Relaxed structures from a DFT study of these cases:
- H2 adsorbed on a full inhibitor layer of benzenethiol (bound by PhSH + NH2* → C6H5S* + NH3; 3.4 per nm²) on amorphous Si3N4 with 4.3 NH2 and 4.3 NH per nm²
- the reaction C6H5S* + H2 → PhSH + H* at a full inhibitor layer of benzenethiol (bound by PhSH + NH2* → C6H5S* + NH3; 3.4 per nm²) on amorphous Si3N4 with 4.3 NH2 and 4.3 NH per nm²

They can include metastable forms and reference structures, such as a clean host or a free molecule. Learned potentials proposed many of the starting structures, and made any amorphous part.

A slab (C24H42N42S4Si31), relaxed in r2SCAN+rVV10 with the first 39 atoms held:
143
Lattice="10.7284 0 0 0.5929 10.8538 0 0 0 30" pbc="T T F"
H 2.188 4.547 6
H 5.754 2.33 6.18
H 10.494 4.261 6.169
H 3.997 7.335 6.398
H 6.981 8.052 6.417
H 3.483 2.948 6.589
H 6.258 10.457 6.727
H 5.228 4.859 6.786
Si 1.007 4.577 6.898
H 1.956 8.568 7.009
H 10.335 1.802 7.178
N 3.734 6.919 7.282
Si 5.192 1.868 7.478
N 3.711 2.662 7.536
N 8.811 6.255 7.483
H 2.967 10.382 7.474
N 5.474 0.144 7.553
H 8.732 0.884 7.606
H 11.187 8.916 7.608
N 0.959 6.191 7.706
Si 7.428 7.49 7.714
N 8.138 0.096 7.828
Si 4.791 5.75 7.882
Si 2.231 7.385 7.867
N 10.335 8.554 8.019
N 1.193 3.546 8.275
Si 10.277 6.88 8.401
N 3.258 10.443 8.433
Si 10.619 2.415 8.501
N 6.178 6.616 8.522
Si 6.697 0.455 8.707
N 6.376 2.136 8.839
Si 2.889 3.427 8.774
Si 9.291 9.658 8.783
Si 8.696 4.95 8.914
N 7.897 8.588 8.904
N 9.094 3.269 8.985
N 3.942 4.813 9.137
N 2.371 7.853 9.543
Si 2.258 0.799 9.616
N 0.539 1.142 9.554
Si 3.48 9.26 9.634
Si 7.492 3.032 9.839
N 9.799 5.955 9.772
N 7.272 4.741 9.889
N 3.061 2.278 10.02
N 4.98 8.645 10.028
Si 6.64 8.92 10.039
Si 6.425 6.2 10.214
N 7.104 10.532 10.34
N 9.645 10.534 10.31
Si 3.934 5.083 10.827
N 3.405 10.56 10.808
Si 10.52 0.29 10.897
Si 1.977 7.064 11.098
N 7.031 7.591 11.096
N 5.01 6.283 11.229
N 2.32 5.338 11.303
Si 10.054 5.763 11.428
N 7.764 2.471 11.469
Si 8.426 10.332 11.505
Si 4.709 7.936 11.631
N 0.96 9.714 11.619
Si 3.638 2.447 11.651
N 4.633 3.795 11.672
N 11.109 7.086 11.671
N 10.556 4.128 11.781
N 3.039 7.992 12.137
N 4.735 1.245 12.184
Si 4.365 10.694 12.248
N 10.48 1.394 12.255
Si 9.435 2.81 12.284
N 8.958 8.856 12.34
Si 1.449 4.251 12.384
Si 10.636 8.575 12.387
Si 6.442 1.737 12.525
N 8.76 6.034 12.501
Si 7.928 7.495 12.531
H 4.874 4.116 12.608
N 5.27 9.275 12.613
N 2.214 2.697 12.651
Si 2.129 9.344 12.838
N 7.38 0.369 12.892
H 8.593 5.294 13.184
Si 1.242 1.359 13.27
N 2.932 10.816 13.327
H 5.508 9.171 13.596
H 7.892 10.679 13.74
N 9.065 3.383 13.836
N 0.858 8.726 13.845
S 1.156 5.23 14.304
S 6.092 2.883 14.352
H 8.32 3.012 14.405
H 9.82 3.77 14.39
S 6.805 7.419 14.378
H 0.959 7.892 14.412
H 4 0.951 14.961
H 2.844 7.37 15.201
S 0.394 1.604 15.26
C 2.655 5.225 15.262
C 6.039 1.459 15.427
H 9.161 8.783 15.423
C 4.889 0.678 15.514
H 2.744 3.101 15.498
C 8.102 6.909 15.492
C 3.215 6.45 15.637
C 3.168 4.048 15.802
H 7.262 4.954 15.755
H 1.409 9.649 15.796
C 9.121 7.79 15.853
C 8.054 5.632 16.048
H 8.075 1.709 16.1
C 7.171 1.116 16.169
H 4.585 9.784 16.345
C 5.481 10.389 16.303
C 1.333 0.742 16.509
C 4.246 6.491 16.567
C 1.885 10.204 16.595
C 4.19 4.098 16.742
H 4.675 7.447 16.846
C 10.091 7.381 16.76
C 9.028 5.234 16.956
H 10.879 8.071 17.037
C 6.609 10.038 17.034
C 7.745 10.837 16.976
C 4.725 5.318 17.136
H 4.565 3.173 17.166
C 10.051 6.106 17.312
H 8.995 4.234 17.373
H 1.89 2.559 17.511
H 8.631 10.571 17.54
C 1.893 1.478 17.554
H 6.611 9.139 17.641
C 2.412 9.561 17.709
H 2.377 8.478 17.768
H 5.522 5.354 17.87
H 10.818 5.791 18.01
H 9.918 1.647 18.42
C 2.426 0.827 18.661
H 9.234 1.791 18.677
C 2.984 10.294 18.743
H 2.86 1.41 19.464
H 3.394 9.789 19.609

A slab (C24H42N42S4Si31), relaxed in r2SCAN+rVV10 with the first 39 atoms held:
143
Lattice="10.7284 0 0 0.5929 10.8538 0 0 0 30" pbc="T T F"
H 2.188 4.547 6
H 5.754 2.33 6.18
H 10.494 4.261 6.169
H 3.997 7.335 6.398
H 6.981 8.052 6.417
H 3.483 2.948 6.589
H 6.258 10.457 6.727
H 5.228 4.859 6.786
Si 1.007 4.577 6.898
H 1.956 8.568 7.009
H 10.335 1.802 7.178
N 3.734 6.919 7.282
Si 5.192 1.868 7.478
N 3.711 2.662 7.536
N 8.811 6.255 7.483
H 2.967 10.382 7.474
N 5.474 0.144 7.553
H 8.732 0.884 7.606
H 11.187 8.916 7.608
N 0.959 6.191 7.706
Si 7.428 7.49 7.714
N 8.138 0.096 7.828
Si 4.791 5.75 7.882
Si 2.231 7.385 7.867
N 10.335 8.554 8.019
N 1.193 3.546 8.275
Si 10.277 6.88 8.401
N 3.258 10.443 8.433
Si 10.619 2.415 8.501
N 6.178 6.616 8.522
Si 6.697 0.455 8.707
N 6.376 2.136 8.839
Si 2.889 3.427 8.774
Si 9.291 9.658 8.783
Si 8.696 4.95 8.914
N 7.897 8.588 8.904
N 9.094 3.269 8.985
N 3.942 4.813 9.137
N 2.371 7.853 9.543
Si 2.258 0.799 9.616
N 0.54 1.142 9.554
Si 3.48 9.26 9.634
Si 7.492 3.032 9.839
N 9.799 5.955 9.772
N 7.272 4.741 9.889
N 3.061 2.278 10.02
N 4.98 8.645 10.027
Si 6.64 8.92 10.039
Si 6.425 6.2 10.215
N 7.104 10.533 10.34
N 9.645 10.535 10.309
Si 3.934 5.082 10.827
N 3.406 10.56 10.808
Si 10.52 0.29 10.897
Si 1.978 7.063 11.098
N 7.03 7.592 11.097
N 5.01 6.282 11.229
N 2.32 5.337 11.303
Si 10.054 5.763 11.428
N 7.763 2.471 11.469
Si 8.426 10.334 11.505
Si 4.711 7.935 11.631
N 0.961 9.714 11.618
Si 3.637 2.446 11.652
N 4.633 3.794 11.673
N 11.11 7.086 11.671
N 10.556 4.127 11.78
N 3.04 7.991 12.137
N 4.735 1.245 12.184
Si 4.366 10.694 12.247
N 10.48 1.393 12.255
Si 9.434 2.809 12.283
N 8.959 8.857 12.338
Si 1.449 4.25 12.384
Si 10.637 8.575 12.387
Si 6.442 1.738 12.527
N 8.76 6.035 12.501
Si 7.929 7.497 12.531
H 4.872 4.114 12.609
N 5.271 9.275 12.612
N 2.214 2.696 12.651
Si 2.13 9.344 12.836
N 7.379 0.37 12.892
H 8.594 5.295 13.184
Si 1.241 1.357 13.27
N 2.932 10.815 13.326
H 5.509 9.173 13.595
H 7.893 10.68 13.741
N 9.065 3.382 13.835
N 0.86 8.725 13.844
S 1.158 5.226 14.304
S 6.09 2.885 14.353
H 8.318 3.012 14.403
H 9.82 3.766 14.391
S 6.81 7.427 14.378
H 0.962 7.891 14.412
H 4.006 0.946 14.962
H 2.899 7.347 15.152
S 0.387 1.591 15.259
C 2.66 5.21 15.259
C 6.042 1.464 15.431
H 9.164 8.791 15.432
C 4.895 0.677 15.517
H 2.701 3.089 15.533
C 8.106 6.916 15.491
C 3.249 6.429 15.608
H 7.269 4.958 15.744
C 3.148 4.031 15.819
H 1.437 9.636 15.778
C 9.124 7.795 15.857
C 8.06 5.635 16.041
H 8.075 1.726 16.11
C 7.174 1.127 16.177
C 5.491 10.39 16.31
H 4.598 9.781 16.352
C 1.327 0.731 16.509
C 4.281 6.464 16.537
C 1.899 10.192 16.585
C 4.171 4.076 16.758
H 4.734 7.414 16.797
C 10.094 7.384 16.764
C 9.033 5.234 16.948
H 10.881 8.072 17.045
C 6.62 10.045 17.043
C 7.751 10.851 16.986
C 4.734 5.29 17.129
H 4.526 3.15 17.199
C 10.054 6.106 17.31
H 9 4.231 17.36
H 1.846 2.549 17.53
C 1.866 1.468 17.566
H 8.637 10.591 17.554
H 2.409 8.464 17.747
H 6.625 9.148 17.651
C 2.427 9.548 17.698
H 5.531 5.323 17.862
H 10.82 5.789 18.007
H 9.89 1.668 18.41
C 2.399 0.815 18.671
H 9.248 1.859 18.736
C 2.979 10.282 18.742
H 2.815 1.4 19.484
H 3.389 9.776 19.608

A slab (C24H40N42S4Si31), relaxed in r2SCAN+rVV10 with the first 39 atoms held:
141
Lattice="10.7284 0 0 0.5929 10.8538 0 0 0 30" pbc="T T F"
H 2.188 4.547 6
H 5.754 2.33 6.18
H 10.494 4.261 6.169
H 3.997 7.335 6.398
H 6.981 8.052 6.417
H 3.483 2.948 6.589
H 6.258 10.457 6.727
H 5.228 4.859 6.786
Si 1.007 4.577 6.898
H 1.956 8.568 7.009
H 10.335 1.802 7.178
N 3.734 6.919 7.282
Si 5.192 1.868 7.478
N 3.711 2.662 7.536
N 8.811 6.255 7.483
H 2.967 10.382 7.474
N 5.474 0.144 7.553
H 8.732 0.884 7.606
H 11.187 8.916 7.608
N 0.959 6.191 7.706
Si 7.428 7.49 7.714
N 8.138 0.096 7.828
Si 4.791 5.75 7.882
Si 2.231 7.385 7.867
N 10.335 8.554 8.019
N 1.193 3.546 8.275
Si 10.277 6.88 8.401
N 3.258 10.443 8.433
Si 10.619 2.415 8.501
N 6.178 6.616 8.522
Si 6.697 0.455 8.707
N 6.376 2.136 8.839
Si 2.889 3.427 8.774
Si 9.291 9.658 8.783
Si 8.696 4.95 8.914
N 7.897 8.588 8.904
N 9.094 3.269 8.985
N 3.942 4.813 9.137
N 2.371 7.853 9.543
Si 2.258 0.799 9.617
N 0.539 1.142 9.554
Si 3.48 9.26 9.634
Si 7.492 3.032 9.838
N 9.799 5.955 9.771
N 7.271 4.741 9.888
N 3.061 2.279 10.021
N 4.98 8.645 10.027
Si 6.64 8.92 10.038
Si 6.425 6.2 10.214
N 7.104 10.532 10.34
N 9.644 10.534 10.31
Si 3.933 5.082 10.827
N 3.406 10.559 10.808
Si 10.519 0.29 10.897
Si 1.978 7.063 11.098
N 7.03 7.591 11.097
N 5.01 6.282 11.229
N 2.32 5.337 11.304
Si 10.055 5.763 11.427
N 7.762 2.471 11.468
Si 8.426 10.333 11.505
Si 4.711 7.935 11.63
N 0.96 9.715 11.62
Si 3.636 2.446 11.654
N 4.632 3.794 11.675
N 11.11 7.086 11.67
N 10.556 4.127 11.778
N 3.04 7.991 12.137
N 4.734 1.244 12.184
Si 4.366 10.693 12.248
N 10.478 1.394 12.255
Si 9.433 2.81 12.282
N 8.958 8.856 12.34
Si 1.448 4.249 12.384
Si 10.637 8.575 12.388
Si 6.44 1.738 12.526
N 8.761 6.034 12.5
Si 7.929 7.495 12.53
H 4.871 4.12 12.609
N 5.272 9.275 12.612
N 2.212 2.695 12.652
Si 2.13 9.343 12.837
N 7.378 0.37 12.892
H 8.595 5.294 13.182
Si 1.24 1.355 13.271
N 2.933 10.815 13.327
H 5.507 9.17 13.595
H 7.893 10.681 13.741
N 9.059 3.387 13.832
N 0.86 8.723 13.844
S 1.156 5.222 14.305
S 6.082 2.886 14.352
H 8.299 3.032 14.392
H 9.814 3.763 14.394
S 6.806 7.413 14.376
H 0.964 7.889 14.412
H 4.019 0.931 14.991
H 2.91 7.332 15.154
S 0.374 1.58 15.254
C 2.655 5.197 15.265
C 6.056 1.467 15.433
H 9.169 8.777 15.409
C 4.917 0.673 15.538
H 2.676 3.077 15.546
C 8.102 6.907 15.492
C 3.252 6.412 15.613
C 3.131 4.016 15.83
H 7.256 4.957 15.77
C 9.125 7.786 15.846
H 1.484 9.632 15.763
H 8.097 1.745 16.079
C 8.05 5.634 16.058
C 7.201 1.143 16.166
C 5.532 10.392 16.339
H 4.643 9.776 16.397
C 1.311 0.733 16.515
C 4.282 6.441 16.544
C 1.921 10.193 16.579
C 4.153 4.054 16.77
H 4.742 7.388 16.803
C 10.096 7.38 16.754
C 7.204 0.018 16.983
C 9.022 5.24 16.969
H 10.888 8.068 17.024
C 4.724 5.265 17.139
C 6.671 10.061 17.061
H 4.499 3.127 17.214
C 10.049 6.11 17.317
H 8.982 4.244 17.396
H 8.693 10.621 17.539
C 1.814 1.476 17.584
H 1.768 2.557 17.555
H 2.459 8.471 17.735
H 6.688 9.169 17.677
C 2.45 9.555 17.694
H 5.52 5.294 17.874
H 10.815 5.798 18.018
C 2.35 0.829 18.692
C 2.967 10.295 18.752
H 2.741 1.418 19.514
H 3.38 9.794 19.619

A slab (C18H36N42S3Si31), relaxed in r2SCAN+rVV10 with the first 39 atoms held:
130
Lattice="10.7284 0 0 0.5929 10.8538 0 0 0 30" pbc="T T F"
H 2.188 4.547 6
H 5.754 2.33 6.18
H 10.494 4.261 6.169
H 3.997 7.335 6.398
H 6.981 8.052 6.417
H 3.483 2.948 6.589
H 6.258 10.457 6.727
H 5.228 4.859 6.786
Si 1.007 4.577 6.898
H 1.956 8.568 7.009
H 10.335 1.802 7.178
N 3.734 6.919 7.282
Si 5.192 1.868 7.478
N 3.711 2.662 7.536
N 8.811 6.255 7.483
H 2.967 10.382 7.474
N 5.474 0.144 7.553
H 8.732 0.884 7.606
H 11.187 8.916 7.608
N 0.959 6.191 7.706
Si 7.428 7.49 7.714
N 8.138 0.096 7.828
Si 4.791 5.75 7.882
Si 2.231 7.385 7.867
N 10.335 8.554 8.019
N 1.193 3.546 8.275
Si 10.277 6.88 8.401
N 3.258 10.443 8.433
Si 10.619 2.415 8.501
N 6.178 6.616 8.522
Si 6.697 0.455 8.707
N 6.376 2.136 8.839
Si 2.889 3.427 8.774
Si 9.291 9.658 8.783
Si 8.696 4.95 8.914
N 7.897 8.588 8.904
N 9.094 3.269 8.985
N 3.942 4.813 9.137
N 2.371 7.853 9.543
Si 2.259 0.798 9.62
N 0.541 1.146 9.561
Si 3.477 9.261 9.637
Si 7.492 3.032 9.84
N 9.791 5.959 9.778
N 7.271 4.74 9.887
N 3.064 2.277 10.019
N 4.978 8.646 10.028
Si 6.64 8.918 10.032
Si 6.427 6.2 10.211
N 7.101 10.531 10.338
N 9.643 10.542 10.306
Si 3.934 5.079 10.829
N 3.41 10.559 10.813
Si 10.515 0.297 10.903
Si 1.971 7.061 11.093
N 7.034 7.589 11.076
N 5.015 6.276 11.238
N 2.318 5.336 11.3
Si 10.031 5.771 11.44
N 7.759 2.486 11.477
Si 8.425 10.334 11.5
Si 4.716 7.932 11.624
N 0.951 9.717 11.622
Si 3.633 2.44 11.654
N 4.628 3.789 11.678
N 11.103 7.083 11.671
N 10.54 4.135 11.791
N 3.039 7.996 12.123
N 4.732 1.241 12.192
N 10.473 1.395 12.269
Si 9.426 2.812 12.297
N 8.954 8.864 12.339
Si 4.368 10.685 12.261
Si 1.44 4.248 12.374
Si 10.629 8.572 12.387
Si 6.44 1.742 12.533
N 8.744 6.055 12.532
Si 7.901 7.518 12.533
N 2.204 2.692 12.644
H 4.861 4.105 12.617
N 5.275 9.256 12.63
Si 2.122 9.342 12.832
N 7.378 0.372 12.88
H 8.579 5.309 13.209
Si 1.242 1.355 13.283
N 2.928 10.807 13.33
H 5.504 9.139 13.611
H 7.951 10.708 13.746
H 7.067 7.577 13.759
N 0.862 8.7 13.838
N 9.067 3.388 13.856
S 1.219 5.204 14.315
S 6.102 2.863 14.379
H 8.325 3.017 14.43
H 9.845 3.732 14.408
H 3.416 7.095 14.363
H 1 7.857 14.386
H 3.932 1.043 15.038
C 3.663 6.281 15.033
C 2.814 5.176 15.11
S 0.434 1.594 15.297
C 6.026 1.386 15.382
C 4.84 0.666 15.492
H 5.47 7.187 15.746
H 1.296 9.602 15.712
C 4.812 6.327 15.815
H 8.12 1.459 15.907
C 3.142 4.114 15.947
C 7.189 0.912 15.997
H 2.489 3.253 15.962
H 4.494 9.748 16.235
C 5.422 10.303 16.165
C 1.318 0.629 16.517
C 1.807 10.092 16.529
C 4.279 4.174 16.742
C 5.114 5.285 16.684
C 7.761 10.555 16.677
C 6.584 9.815 16.75
H 8.673 10.186 17.13
H 6.006 5.328 17.298
H 6.571 8.866 17.276
H 4.521 3.341 17.393
C 1.91 1.279 17.602
H 1.943 2.359 17.639
H 2.237 8.279 17.585
C 2.323 9.361 17.592
C 2.426 0.54 18.661
C 2.938 10.007 18.659
H 2.885 1.057 19.495
H 3.339 9.436 19.488
